Relaxed structures from a DFT study of a Si vacancy near the interface of SiO2 on 4H-SiC(11-20)

They can include metastable forms and reference structures, such as a clean host or a free molecule. Learned potentials proposed many of the starting structures, and made any amorphous part.

A periodic cell (C80H4O57Si105), relaxed in HSE06:
246
Lattice="10.6618 0 0 0 10.0772 0 0.455 0.5969 26.1351" pbc="T T T"
Si 2.688 0.071 0.648
C 2.808 2.009 0.609
C 8.127 2.055 0.579
C 6.486 9.499 0.586
Si 8.217 0.092 0.717
C 4.597 7.061 0.692
Si 6.413 7.628 0.684
Si 1.016 2.538 0.784
Si 6.368 2.719 0.81
C 0.962 4.428 0.809
Si 4.602 5.171 0.754
Si 10.001 5.287 0.831
O 10.333 6.891 0.806
Si 1.118 7.67 0.801
C 0.998 9.451 0.808
C 6.385 4.615 0.874
Si 5.46 0.124 2.148
Si 9.03 2.672 2.146
Si 3.686 2.629 2.184
Si 3.701 7.697 2.244
C 3.686 9.591 2.2
Si 0.133 10.094 2.25
C 0.09 1.943 2.271
C 5.461 2.014 2.266
C 3.694 4.522 2.257
C 9.05 4.572 2.276
Si 1.918 5.142 2.285
C 1.955 7.017 2.324
C 7.48 7.182 2.305
C 8.993 9.346 2.322
Si 7.316 5.228 2.356
C 8.787 7.876 2.65
C 9.742 7.198 3.636
Si 2.795 0.142 3.748
C 2.776 2.042 3.745
C 8.133 2.036 3.718
C 6.34 9.601 3.746
Si 8.106 0.145 3.802
Si 0.984 2.644 3.784
Si 6.347 2.655 3.783
C 0.987 4.559 3.813
C 6.363 4.56 3.828
Si 4.579 5.17 3.785
Si 9.87 5.217 3.787
C 4.612 7.071 3.766
Si 0.99 7.726 3.761
Si 6.359 7.736 3.819
C 1.023 9.588 3.824
Si 0.128 0.151 5.333
Si 5.442 0.157 5.297
C 0.115 2.042 5.333
C 5.45 2.049 5.318
Si 3.667 2.668 5.29
Si 9.009 2.672 5.291
C 3.674 4.559 5.318
C 9.005 4.573 5.326
Si 1.894 5.184 5.328
C 1.869 7.077 5.308
C 7.227 7.09 5.339
Si 3.67 7.707 5.293
Si 8.974 7.743 5.339
C 3.675 9.595 5.299
C 8.998 9.615 5.333
Si 7.228 5.19 5.356
C 2.782 2.047 6.834
C 8.11 2.061 6.838
C 4.553 7.086 6.836
C 9.902 7.088 6.828
C 6.334 9.606 6.84
Si 2.784 10.23 6.841
Si 8.108 0.169 6.859
Si 1.006 2.672 6.864
Si 6.331 2.675 6.858
C 1.012 4.56 6.869
C 6.335 4.563 6.875
Si 4.559 5.191 6.855
Si 9.901 5.19 6.856
Si 1.016 7.715 6.854
Si 6.326 7.718 6.86
C 1.007 9.601 6.868
C 5.444 2.052 8.394
C 10.774 2.054 8.405
Si 3.666 2.672 8.375
Si 9 2.681 8.384
C 3.675 4.561 8.39
C 9.009 4.569 8.386
Si 1.902 5.194 8.4
Si 7.232 5.197 8.399
C 1.902 7.09 8.388
C 7.233 7.092 8.381
Si 3.675 7.713 8.374
Si 9.007 7.72 8.379
C 3.67 9.601 8.379
C 9 9.607 8.385
Si 5.443 10.236 8.382
Si 10.778 10.237 8.399
C 2.773 2.047 9.901
C 8.106 2.056 9.919
Si 1 2.679 9.949
Si 6.33 2.677 9.936
C 1.017 4.567 9.938
C 6.347 4.566 9.933
Si 4.572 5.193 9.924
Si 9.905 5.199 9.916
C 4.578 7.087 9.894
C 9.91 7.094 9.906
Si 1.019 7.72 9.925
Si 6.352 7.718 9.916
C 1 9.611 9.934
C 6.333 9.608 9.917
Si 2.777 10.232 9.917
Si 8.109 10.238 9.92
Si 3.655 2.671 11.431
C 9.023 4.571 11.446
C 7.27 7.096 11.437
Si 3.693 7.704 11.424
Si 9.039 7.727 11.45
C 8.995 9.613 11.449
C 5.431 2.058 11.476
C 10.76 2.072 11.507
Si 8.99 2.683 11.456
C 3.685 4.553 11.456
Si 1.919 5.201 11.472
Si 7.246 5.199 11.46
C 1.918 7.095 11.451
C 3.666 9.594 11.451
Si 5.429 10.243 11.452
Si 10.77 10.249 11.473
C 2.722 2.027 12.908
C 4.64 7.028 12.892
Si 6.374 7.733 12.948
C 8.071 2.04 12.983
Si 6.317 2.68 13.031
C 1.072 4.615 13.042
C 6.368 4.563 13.01
Si 4.588 5.151 12.999
Si 9.942 5.225 12.958
C 9.946 7.107 12.988
Si 1.066 7.737 13.005
C 0.989 9.613 13.002
C 6.293 9.623 12.98
Si 2.755 10.225 12.985
Si 8.072 10.22 12.98
Si 1.005 2.717 13.057
Si 3.559 2.591 14.429
Si 8.966 2.727 14.426
Si 3.853 7.678 14.392
C 9.028 4.607 14.461
Si 7.279 5.297 14.483
C 2.069 7.204 14.527
C 7.253 7.157 14.492
Si 9.013 7.695 14.513
C 3.705 9.52 14.479
C 8.977 9.551 14.456
Si 10.685 10.213 14.5
C 5.346 2.038 14.558
C 10.709 2.034 14.581
C 3.716 4.493 14.581
Si 1.985 5.324 14.59
Si 5.435 10.217 14.571
H 8.486 9.925 15.361
H 2.864 2.081 15.626
O 4.756 7.265 15.724
O 6.429 5 15.842
O 0.952 5.055 15.813
O 9.694 6.917 15.831
O 0.552 9.463 15.847
O 3.049 9.478 15.784
O 6.193 9.464 15.82
O 8.44 2.339 15.944
O 5.462 2.687 15.853
Si 10.008 5.31 15.897
O 0.318 2.434 15.966
Si 4.986 4.277 15.979
Si 6.291 7.82 15.969
Si 1.776 8.411 15.955
Si 9.669 2.806 16.922
O 9.59 4.424 17.197
O 4.376 4.615 17.417
O 6.941 7.496 17.423
O 1.658 7.637 17.354
O 9.664 2.067 18.318
Si 7.173 8.13 18.915
Si 4.559 4.348 18.991
Si 1.707 7.866 18.952
O 8.591 8.921 18.954
O 5.853 9.034 19.149
O 3.268 8.156 19.23
O 3.98 2.908 19.335
O 0.593 8.977 19.327
O 6.116 4.38 19.389
O 3.824 0.449 19.64
O 3.755 5.443 19.832
Si 9.312 2.152 19.89
O 1.396 6.556 19.855
Si 4.417 9.074 19.874
Si 9.805 9.253 19.998
O 7.769 2.511 20.134
O 7.253 7.098 20.145
O 1.73 2.005 20.249
Si 3.325 1.803 20.274
O 9.664 0.707 20.464
O 10.191 3.26 20.662
Si 6.883 3.741 20.664
Si 2.487 5.775 20.77
Si 1.006 3.04 21.258
O 1.785 4.446 21.328
O 7.761 4.894 21.352
O 9.692 8.438 21.369
O 4.594 8.687 21.429
Si 7.229 6.391 21.602
O 3.725 1.843 21.834
O 5.834 3.269 21.775
O 3.057 6.634 22.022
O 5.703 6.412 22.153
Si 4.442 7.397 22.391
Si 5.021 2.237 22.691
O 1.008 2.402 22.742
O 8.164 7.02 22.759
Si 9.044 8.379 22.853
O 5.916 0.947 22.995
O 8.004 9.588 23.151
Si 7.206 0.669 23.921
O 4.457 7.89 23.926
O 8.099 2.025 23.961
O 10.202 8.419 23.962
O 4.576 2.9 24.08
O 10.061 3.783 24.12
Si 0.881 3.14 24.163
O 2.257 4.004 24.365
O 7.648 4.547 24.527
Si 10.811 9.861 24.637
Si 8.679 3.271 24.806
Si 3.65 3.626 25.166
Si 3.989 8.334 25.394
O 6.528 10.45 25.388
O 7.474 7.402 25.508
O 3.871 9.958 25.526
O 0.786 2.41 25.609
O 4.346 5.044 25.593
Si 7.829 5.798 25.563
O 9.436 10.191 25.567
O 9.435 5.726 25.74
O 2.489 7.74 25.67
H 6.05 2.929 25.764
H 1.928 5.42 26.062

A periodic cell (C80H4O57Si105), relaxed in HSE06:
246
Lattice="10.6618 0 0 0 10.0772 0 0.455 0.5969 26.1351" pbc="T T T"
O 10.35 7.055 0.489
Si 2.659 0.077 0.574
C 2.76 2.009 0.583
C 8.098 2.071 0.579
C 0.887 9.343 0.623
C 6.429 9.5 0.603
Si 0.966 2.551 0.746
Si 4.574 5.16 0.746
C 4.585 7.055 0.696
Si 6.402 7.609 0.713
Si 8.13 0.132 0.835
Si 6.326 2.717 0.795
C 0.911 4.479 0.762
C 6.346 4.601 0.847
Si 9.932 5.311 0.787
Si 1.283 7.58 0.833
Si 5.395 0.126 2.143
C 0.063 1.943 2.226
C 5.421 2.015 2.246
Si 3.655 2.622 2.182
Si 8.99 2.691 2.161
C 3.659 4.512 2.238
C 9.023 4.618 2.245
C 3.589 9.58 2.15
Si 10.689 10.09 2.216
Si 1.89 5.105 2.293
Si 7.262 5.262 2.334
C 7.374 7.154 2.271
Si 3.706 7.683 2.265
C 8.938 9.443 2.338
C 1.944 6.98 2.351
C 8.614 7.965 2.868
Si 2.745 0.132 3.732
C 2.746 2.028 3.728
C 8.093 2.058 3.72
C 9.759 7.167 3.677
C 0.978 9.569 3.747
C 6.271 9.617 3.719
Si 8.071 0.113 3.79
Si 0.959 2.63 3.772
Si 6.318 2.663 3.779
C 0.96 4.532 3.797
C 6.327 4.56 3.804
Si 4.552 5.186 3.784
Si 9.855 5.248 3.784
C 4.582 7.082 3.778
Si 0.922 7.693 3.778
Si 6.407 7.746 3.77
Si 10.738 0.144 5.302
Si 5.404 0.151 5.277
C 5.417 2.046 5.307
C 10.746 2.035 5.309
Si 3.64 2.663 5.284
Si 8.972 2.679 5.28
C 3.644 4.553 5.305
C 8.98 4.573 5.309
Si 1.864 5.176 5.322
Si 7.2 5.195 5.341
C 1.834 7.07 5.303
C 7.191 7.076 5.33
Si 3.636 7.699 5.287
Si 8.936 7.747 5.255
C 3.63 9.59 5.278
C 8.966 9.625 5.332
Si 8.08 0.163 6.847
C 2.752 2.043 6.823
C 8.082 2.059 6.83
Si 0.974 2.669 6.848
Si 6.304 2.672 6.848
Si 4.534 5.189 6.845
Si 9.866 5.209 6.843
C 4.523 7.083 6.829
C 9.855 7.098 6.828
Si 0.963 7.706 6.845
Si 6.303 7.711 6.838
C 0.975 9.597 6.836
C 6.3 9.603 6.824
Si 2.749 10.224 6.825
C 0.978 4.556 6.856
C 6.307 4.556 6.862
C 5.417 2.048 8.386
C 10.747 2.051 8.392
Si 3.64 2.67 8.364
Si 8.973 2.68 8.372
C 3.648 4.559 8.382
C 8.982 4.568 8.377
Si 1.874 5.193 8.388
Si 7.205 5.197 8.385
C 1.873 7.088 8.378
C 7.203 7.091 8.373
Si 3.647 7.709 8.364
Si 8.981 7.715 8.365
C 3.641 9.598 8.366
C 8.97 9.606 8.379
Si 5.416 10.231 8.368
Si 10.747 10.233 8.377
C 2.75 2.045 9.895
C 8.083 2.054 9.913
Si 0.976 2.677 9.936
Si 6.307 2.675 9.925
C 0.993 4.565 9.931
C 6.324 4.564 9.925
Si 4.548 5.192 9.915
Si 9.88 5.2 9.904
C 4.553 7.086 9.89
C 9.883 7.094 9.905
Si 0.993 7.717 9.915
Si 6.328 7.716 9.905
C 0.976 9.609 9.919
C 6.308 9.606 9.909
Si 2.753 10.229 9.905
Si 8.086 10.236 9.91
Si 3.635 2.669 11.423
Si 8.97 2.682 11.446
C 9.004 4.57 11.44
C 1.899 7.094 11.447
C 7.249 7.095 11.434
Si 3.673 7.702 11.421
Si 9.02 7.726 11.443
C 3.646 9.593 11.444
C 8.975 9.613 11.444
Si 5.41 10.242 11.443
C 5.41 2.057 11.47
C 10.741 2.071 11.5
C 3.665 4.552 11.454
Si 1.899 5.2 11.463
Si 7.226 5.199 11.45
Si 10.751 10.247 11.462
C 2.706 2.027 12.906
Si 9.927 5.224 12.949
C 4.625 7.028 12.896
Si 6.359 7.733 12.946
C 8.053 2.039 12.977
Si 0.988 2.715 13.049
Si 6.3 2.679 13.021
C 1.057 4.614 13.039
C 6.352 4.564 13.007
Si 4.572 5.152 12.995
C 9.933 7.106 12.985
Si 1.053 7.736 13.001
C 0.974 9.612 12.998
C 6.277 9.623 12.976
Si 2.741 10.223 12.979
Si 8.056 10.219 12.972
Si 3.544 2.59 14.425
Si 8.949 2.726 14.416
Si 3.852 7.678 14.403
C 9.016 4.606 14.456
Si 7.268 5.301 14.476
C 2.062 7.205 14.532
C 7.244 7.162 14.495
Si 9.004 7.697 14.506
C 3.695 9.52 14.479
C 8.965 9.552 14.452
Si 10.673 10.21 14.497
C 5.332 2.038 14.551
C 10.693 2.031 14.577
C 3.705 4.494 14.588
Si 1.972 5.323 14.587
Si 5.424 10.219 14.564
H 8.472 9.927 15.356
H 2.855 2.08 15.627
O 4.766 7.282 15.745
O 5.463 2.686 15.845
O 6.427 5.006 15.842
O 0.94 5.056 15.814
O 9.685 6.919 15.829
O 0.538 9.457 15.849
O 3.037 9.486 15.785
O 6.189 9.48 15.822
O 8.421 2.342 15.938
Si 9.996 5.312 15.888
O 0.301 2.435 15.964
Si 4.989 4.273 15.975
Si 6.305 7.84 15.982
Si 1.77 8.412 15.955
Si 9.65 2.814 16.91
O 9.575 4.429 17.193
O 4.427 4.593 17.442
O 1.685 7.648 17.37
O 7.003 7.561 17.442
O 9.631 2.077 18.312
Si 7.286 8.163 18.941
Si 4.653 4.304 19.002
Si 1.823 7.857 18.961
O 8.733 8.91 19.04
O 3.415 8.075 19.184
O 5.974 9.085 19.203
O 4.166 2.822 19.329
O 6.202 4.413 19.432
O 0.748 9 19.384
O 3.792 10.456 19.629
Si 9.359 2.181 19.892
O 3.797 5.336 19.869
O 1.501 6.57 19.9
Si 4.501 9.054 19.857
Si 9.963 9.292 20.052
O 1.83 2.07 20.246
O 7.827 2.524 20.225
O 7.376 7.128 20.18
Si 3.411 1.775 20.258
O 9.775 0.753 20.47
O 10.267 3.298 20.619
Si 6.954 3.78 20.72
Si 2.567 5.751 20.811
Si 1.056 3.056 21.261
O 1.814 4.468 21.419
O 7.862 4.92 21.4
O 4.663 8.681 21.419
O 9.956 8.567 21.497
Si 7.4 6.441 21.645
O 3.824 1.794 21.816
O 5.886 3.328 21.83
O 3.206 6.591 22.044
O 5.888 6.492 22.232
Si 4.565 7.404 22.397
Si 5.092 2.233 22.692
O 0.98 2.372 22.74
O 8.412 7.06 22.763
Si 9.241 8.449 22.933
O 6.03 0.961 22.972
O 8.147 9.587 23.245
Si 7.278 0.67 23.949
O 4.535 7.921 23.92
O 8.191 2.009 23.985
O 4.561 2.852 24.075
Si 0.873 3.15 24.146
O 10.428 8.508 24.099
O 10.075 3.836 24.158
O 2.249 4.002 24.345
O 7.648 4.546 24.511
Si 8.688 3.288 24.83
Si 3.643 3.613 25.145
Si 4.063 8.334 25.385
O 6.539 10.453 25.379
Si 7.759 5.815 25.542
O 7.409 7.419 25.457
O 3.853 9.96 25.471
O 0.787 2.353 25.561
O 4.325 5.034 25.571
O 2.558 7.704 25.64
Si 10.624 9.175 25.574
H 6.035 2.904 25.739
O 9.382 5.828 25.692
O 9.337 10.099 25.685
H 1.908 5.445 26.024

A periodic cell (C80H4O57Si105, charge -1, net moment 1 μB), relaxed in HSE06:
246
Lattice="10.6618 0 0 0 10.0772 0 0.455 0.5969 26.1351" pbc="T T T"
Si 2.688 0.062 0.647
C 2.806 2.004 0.611
C 8.126 2.059 0.58
C 6.498 9.488 0.589
Si 8.233 0.09 0.732
C 4.601 7.055 0.694
Si 6.427 7.608 0.701
Si 1.014 2.54 0.793
Si 6.365 2.711 0.812
C 0.96 4.424 0.81
Si 4.601 5.166 0.756
Si 9.996 5.287 0.835
O 10.351 6.876 0.761
Si 1.122 7.661 0.791
C 0.992 9.445 0.781
C 6.376 4.599 0.872
Si 5.464 0.116 2.15
Si 3.687 2.625 2.187
Si 9.023 2.68 2.155
Si 3.699 7.69 2.249
C 3.682 9.586 2.197
Si 0.109 10.089 2.231
C 0.087 1.945 2.272
C 5.459 2.009 2.268
C 3.69 4.518 2.258
C 9.045 4.581 2.281
Si 1.915 5.139 2.286
Si 7.304 5.244 2.349
C 1.954 7.014 2.317
C 7.42 7.168 2.312
C 8.983 9.402 2.33
C 8.762 7.89 2.684
Si 2.785 0.133 3.742
C 2.774 2.034 3.746
C 8.124 2.05 3.729
C 9.761 7.184 3.679
C 6.334 9.601 3.747
Si 8.112 0.143 3.78
Si 0.982 2.64 3.782
Si 6.346 2.66 3.785
C 0.989 4.548 3.814
C 6.355 4.56 3.826
Si 4.575 5.176 3.786
Si 9.877 5.235 3.787
C 4.594 7.073 3.779
Si 0.971 7.707 3.755
Si 6.363 7.725 3.791
C 1.015 9.58 3.809
Si 0.117 0.144 5.318
Si 5.44 0.151 5.286
C 0.111 2.039 5.332
C 5.444 2.046 5.321
Si 3.664 2.664 5.287
Si 9.003 2.677 5.286
C 3.67 4.554 5.32
C 9.006 4.575 5.329
Si 1.89 5.181 5.325
Si 7.228 5.196 5.348
C 1.862 7.073 5.312
C 7.223 7.09 5.337
Si 3.659 7.702 5.29
Si 8.984 7.735 5.312
C 3.668 9.592 5.3
C 8.994 9.615 5.333
Si 8.106 0.164 6.847
C 2.777 2.044 6.835
C 8.106 2.059 6.84
Si 4.557 5.19 6.849
C 4.549 7.085 6.838
C 9.892 7.09 6.846
Si 1.003 7.711 6.849
Si 6.327 7.715 6.846
C 6.329 9.604 6.84
Si 2.778 10.226 6.833
Si 1 2.67 6.857
Si 6.329 2.673 6.852
C 1.006 4.558 6.871
C 6.332 4.561 6.875
Si 9.895 5.196 6.853
C 1.002 9.599 6.865
C 5.439 2.05 8.395
C 10.769 2.052 8.406
Si 3.662 2.671 8.369
Si 8.995 2.679 8.378
C 3.672 4.559 8.391
C 9.004 4.567 8.389
Si 1.898 5.193 8.394
Si 7.228 5.197 8.392
C 1.898 7.088 8.39
C 7.228 7.091 8.383
Si 3.672 7.711 8.368
Si 9.004 7.717 8.376
C 3.666 9.599 8.379
C 8.995 9.607 8.386
Si 5.44 10.233 8.374
Si 10.772 10.234 8.389
C 2.768 2.046 9.902
C 8.101 2.054 9.921
Si 0.995 2.678 9.942
Si 6.326 2.676 9.931
C 1.013 4.566 9.94
C 6.343 4.565 9.933
Si 4.568 5.192 9.918
Si 9.901 5.199 9.912
C 4.574 7.086 9.896
C 9.905 7.093 9.913
Si 1.014 7.718 9.92
Si 6.348 7.717 9.909
C 0.996 9.61 9.932
C 6.328 9.607 9.917
Si 2.773 10.23 9.911
Si 8.105 10.236 9.913
Si 3.651 2.67 11.426
C 9.02 4.57 11.448
C 7.266 7.095 11.438
Si 3.689 7.703 11.421
Si 9.036 7.726 11.447
C 8.991 9.613 11.45
Si 5.426 10.242 11.447
C 5.426 2.057 11.476
C 10.755 2.071 11.507
Si 8.986 2.682 11.451
C 3.681 4.552 11.457
Si 1.916 5.2 11.467
Si 7.242 5.198 11.455
C 1.915 7.094 11.453
C 3.662 9.593 11.451
Si 10.767 10.248 11.467
C 2.718 2.027 12.908
C 4.637 7.028 12.893
Si 6.371 7.732 12.945
C 8.066 2.039 12.983
Si 6.313 2.679 13.027
C 1.069 4.615 13.042
C 6.365 4.563 13.01
Si 4.584 5.151 12.995
Si 9.939 5.224 12.955
C 9.944 7.106 12.991
Si 1.063 7.737 13.002
C 0.986 9.612 13.001
C 6.29 9.623 12.98
Si 2.752 10.224 12.98
Si 8.069 10.219 12.976
Si 1.001 2.716 13.052
Si 3.555 2.59 14.426
Si 8.962 2.727 14.423
Si 3.852 7.678 14.391
C 9.025 4.606 14.461
Si 7.276 5.298 14.48
C 2.067 7.204 14.527
C 7.251 7.157 14.492
Si 9.01 7.695 14.511
C 3.702 9.52 14.477
C 8.974 9.551 14.456
Si 10.682 10.212 14.496
C 5.342 2.037 14.556
C 10.704 2.033 14.579
C 3.714 4.493 14.582
Si 1.982 5.323 14.587
Si 5.432 10.217 14.566
H 8.483 9.925 15.361
H 2.864 2.082 15.627
O 4.756 7.269 15.727
O 6.428 5 15.841
O 0.949 5.056 15.813
O 9.69 6.917 15.833
O 0.549 9.463 15.846
O 3.046 9.48 15.783
O 6.19 9.467 15.819
O 8.435 2.341 15.943
O 5.463 2.686 15.852
Si 10.005 5.31 15.894
O 0.314 2.433 15.966
Si 4.986 4.275 15.977
Si 6.292 7.824 15.969
Si 1.774 8.411 15.952
Si 9.664 2.807 16.92
O 9.587 4.425 17.196
O 4.384 4.611 17.419
O 6.95 7.507 17.422
O 1.661 7.639 17.354
O 9.653 2.068 18.316
Si 7.19 8.133 18.918
Si 4.574 4.35 18.994
Si 1.722 7.873 18.951
O 8.609 8.924 18.96
O 3.285 8.168 19.215
O 5.872 9.039 19.154
O 3.983 2.918 19.344
O 0.608 8.983 19.326
O 6.132 4.371 19.387
O 3.845 0.457 19.631
O 3.779 5.458 19.827
Si 9.322 2.158 19.893
O 1.419 6.563 19.855
Si 4.431 9.081 19.873
Si 9.823 9.257 20.009
O 7.274 7.094 20.14
O 7.781 2.511 20.151
Si 3.338 1.803 20.281
O 1.742 1.999 20.25
O 9.683 0.714 20.462
O 10.212 3.27 20.643
Si 6.89 3.741 20.676
Si 2.51 5.78 20.77
Si 1.02 3.042 21.255
O 1.811 4.444 21.308
O 7.77 4.897 21.354
O 9.722 8.446 21.379
O 4.597 8.691 21.426
Si 7.252 6.4 21.607
O 3.741 1.831 21.837
O 5.832 3.272 21.776
O 3.078 6.634 22.022
O 5.723 6.429 22.148
Si 4.459 7.406 22.4
Si 5.033 2.232 22.703
O 1.014 2.41 22.735
O 8.196 7.027 22.75
Si 9.073 8.389 22.87
O 5.936 0.947 22.996
O 8.02 9.593 23.139
Si 7.226 0.667 23.933
O 4.474 7.899 23.926
O 8.101 2.033 23.956
O 10.228 8.432 23.976
O 4.573 2.898 24.081
O 10.06 3.776 24.111
Si 0.879 3.134 24.168
O 2.258 3.995 24.359
O 7.647 4.547 24.518
Si 10.832 9.892 24.665
Si 8.68 3.273 24.818
Si 3.647 3.621 25.175
Si 4.004 8.334 25.404
O 6.542 10.434 25.386
O 7.465 7.391 25.494
O 3.884 9.96 25.524
O 0.783 2.414 25.615
O 4.341 5.041 25.591
Si 7.822 5.791 25.569
O 9.432 10.215 25.551
O 9.427 5.705 25.745
O 2.503 7.74 25.658
H 6.049 2.909 25.767
H 1.923 5.421 26.065

A periodic cell (C80H4O57Si105, charge -1, net moment 1 μB), relaxed in HSE06:
246
Lattice="10.6618 0 0 0 10.0772 0 0.455 0.5969 26.1351" pbc="T T T"
C 2.811 2.01 0.615
C 8.13 2.065 0.584
C 6.503 9.493 0.594
Si 2.693 0.068 0.651
Si 8.237 0.096 0.737
C 4.606 7.061 0.699
Si 6.433 7.614 0.705
Si 1.02 2.546 0.797
Si 6.369 2.716 0.816
C 0.965 4.43 0.815
Si 4.606 5.172 0.761
Si 10.001 5.293 0.839
O 10.356 6.882 0.765
Si 1.127 7.667 0.795
C 0.998 9.45 0.785
C 6.381 4.605 0.876
Si 5.468 0.122 2.155
Si 3.692 2.63 2.192
Si 9.028 2.686 2.159
C 3.687 9.592 2.202
Si 0.114 10.095 2.235
C 0.092 1.95 2.276
C 5.464 2.015 2.273
C 3.696 4.523 2.262
C 9.05 4.587 2.285
Si 1.92 5.145 2.29
C 1.959 7.02 2.321
C 7.426 7.174 2.316
Si 3.704 7.695 2.253
C 8.988 9.408 2.334
Si 7.31 5.249 2.353
C 8.767 7.896 2.688
Si 2.791 0.139 3.747
C 2.779 2.04 3.75
C 8.129 2.055 3.734
C 9.766 7.19 3.683
Si 8.117 0.149 3.784
Si 0.987 2.646 3.786
Si 6.351 2.666 3.789
C 0.994 4.554 3.819
C 6.36 4.566 3.83
Si 4.58 5.181 3.79
Si 9.883 5.241 3.791
C 4.6 7.079 3.783
Si 0.976 7.713 3.759
Si 6.368 7.731 3.796
C 1.02 9.586 3.813
C 6.339 9.607 3.752
Si 0.122 0.15 5.322
Si 5.445 0.157 5.29
C 0.116 2.044 5.337
C 5.449 2.052 5.325
Si 3.669 2.669 5.291
Si 9.009 2.683 5.29
C 3.675 4.56 5.325
C 9.011 4.58 5.333
Si 1.895 5.187 5.329
C 1.867 7.079 5.316
C 7.229 7.095 5.341
Si 3.664 7.707 5.294
Si 8.989 7.74 5.316
C 3.673 9.598 5.304
C 8.999 9.62 5.337
Si 7.233 5.202 5.352
C 2.782 2.05 6.84
C 8.112 2.064 6.844
C 4.555 7.09 6.842
C 9.898 7.096 6.85
C 6.334 9.61 6.844
Si 2.783 10.232 6.837
Si 8.111 0.17 6.851
Si 1.005 2.675 6.861
Si 6.334 2.679 6.856
C 1.011 4.563 6.875
C 6.338 4.567 6.879
Si 4.562 5.196 6.853
Si 9.9 5.202 6.857
Si 1.009 7.716 6.853
Si 6.333 7.721 6.85
C 1.008 9.604 6.869
C 5.444 2.056 8.399
C 10.774 2.058 8.41
Si 3.667 2.676 8.373
Si 9 2.685 8.382
C 3.677 4.565 8.395
C 9.009 4.573 8.393
Si 1.903 5.199 8.398
Si 7.233 5.202 8.396
C 1.903 7.094 8.394
C 7.233 7.097 8.386
Si 3.677 7.716 8.372
Si 9.009 7.723 8.38
C 3.671 9.605 8.383
C 9 9.612 8.39
Si 5.445 10.239 8.378
Si 10.778 10.24 8.393
C 2.774 2.052 9.906
C 8.106 2.06 9.925
Si 1.001 2.683 9.946
Si 6.331 2.682 9.935
C 1.018 4.572 9.943
C 6.349 4.57 9.937
Si 4.573 5.198 9.922
Si 9.906 5.204 9.916
C 4.579 7.091 9.9
C 9.91 7.099 9.917
Si 1.02 7.724 9.924
Si 6.353 7.723 9.913
C 1.001 9.615 9.936
C 6.334 9.612 9.921
Si 2.778 10.236 9.915
Si 8.11 10.242 9.917
Si 3.656 2.675 11.43
C 7.271 7.101 11.442
Si 3.695 7.709 11.424
C 5.431 2.062 11.48
C 10.761 2.077 11.511
Si 8.991 2.688 11.455
C 3.687 4.558 11.461
C 9.025 4.576 11.452
Si 1.921 5.206 11.471
Si 7.248 5.204 11.459
C 1.92 7.1 11.456
Si 9.042 7.732 11.451
C 3.667 9.599 11.455
C 8.996 9.619 11.453
Si 5.431 10.248 11.451
Si 10.772 10.254 11.47
C 2.724 2.032 12.912
C 4.643 7.034 12.897
Si 6.376 7.738 12.949
C 8.072 2.045 12.987
Si 6.318 2.685 13.03
C 1.075 4.62 13.046
C 6.37 4.568 13.014
Si 4.59 5.157 12.999
Si 9.944 5.23 12.959
C 9.949 7.112 12.995
Si 1.068 7.742 13.006
C 0.991 9.618 13.005
C 6.295 9.628 12.983
Si 2.757 10.23 12.984
Si 8.074 10.225 12.98
Si 1.006 2.722 13.056
Si 3.561 2.596 14.43
Si 8.967 2.732 14.426
Si 3.857 7.684 14.395
C 9.031 4.612 14.465
Si 7.281 5.303 14.483
C 2.072 7.21 14.531
C 7.256 7.163 14.496
Si 9.016 7.701 14.515
C 3.708 9.525 14.481
C 8.979 9.557 14.46
Si 10.688 10.218 14.5
C 5.347 2.043 14.56
C 10.71 2.039 14.583
C 3.719 4.499 14.586
Si 1.987 5.329 14.591
Si 5.438 10.223 14.569
H 8.489 9.93 15.366
H 2.87 2.089 15.631
O 4.761 7.275 15.731
O 6.434 5.006 15.845
O 0.954 5.062 15.817
O 9.696 6.923 15.837
O 3.051 9.486 15.787
O 6.195 9.473 15.823
O 8.441 2.346 15.946
O 5.468 2.692 15.855
Si 10.01 5.316 15.898
O 0.554 9.469 15.85
O 0.319 2.439 15.97
Si 4.991 4.282 15.98
Si 6.298 7.83 15.973
Si 1.78 8.417 15.957
Si 9.67 2.813 16.924
O 9.593 4.43 17.199
O 4.389 4.618 17.422
O 6.955 7.512 17.425
O 1.666 7.645 17.358
O 9.659 2.074 18.319
Si 7.196 8.139 18.921
Si 4.579 4.358 18.998
Si 1.725 7.88 18.955
O 8.612 8.932 18.962
O 3.287 8.178 19.22
O 5.875 9.042 19.159
O 3.986 2.927 19.347
O 0.611 8.991 19.329
O 6.136 4.38 19.393
O 3.853 0.466 19.634
O 3.782 5.467 19.828
Si 9.327 2.165 19.896
O 1.422 6.572 19.86
Si 4.435 9.088 19.878
Si 9.826 9.265 20.012
O 7.282 7.1 20.144
O 7.785 2.519 20.154
Si 3.344 1.81 20.284
O 1.748 2.005 20.254
O 9.685 0.721 20.466
O 10.217 3.277 20.647
Si 6.895 3.749 20.681
Si 2.514 5.787 20.773
Si 1.025 3.049 21.259
O 1.815 4.451 21.311
O 7.776 4.904 21.358
O 9.724 8.453 21.381
O 4.601 8.699 21.431
Si 7.258 6.407 21.611
O 3.747 1.839 21.84
O 5.838 3.279 21.782
O 3.083 6.64 22.026
O 5.729 6.436 22.151
Si 4.464 7.412 22.404
Si 5.038 2.238 22.708
O 1.02 2.417 22.738
O 8.202 7.033 22.755
Si 9.079 8.396 22.874
O 5.941 0.953 23
O 8.024 9.599 23.143
Si 7.231 0.672 23.937
O 4.479 7.904 23.931
O 8.105 2.039 23.961
O 10.235 8.44 23.979
O 4.578 2.903 24.086
O 10.065 3.781 24.116
Si 0.884 3.14 24.172
O 2.263 4.001 24.364
O 7.652 4.553 24.523
Si 10.838 9.9 24.67
Si 8.684 3.279 24.823
Si 3.652 3.627 25.18
Si 4.01 8.339 25.408
O 6.546 10.44 25.39
O 7.47 7.397 25.499
O 3.889 9.965 25.528
O 0.788 2.421 25.619
O 4.346 5.047 25.596
Si 7.827 5.796 25.573
O 9.436 10.221 25.556
O 9.433 5.71 25.749
O 2.508 7.745 25.662
H 6.053 2.914 25.772
H 1.929 5.427 26.07
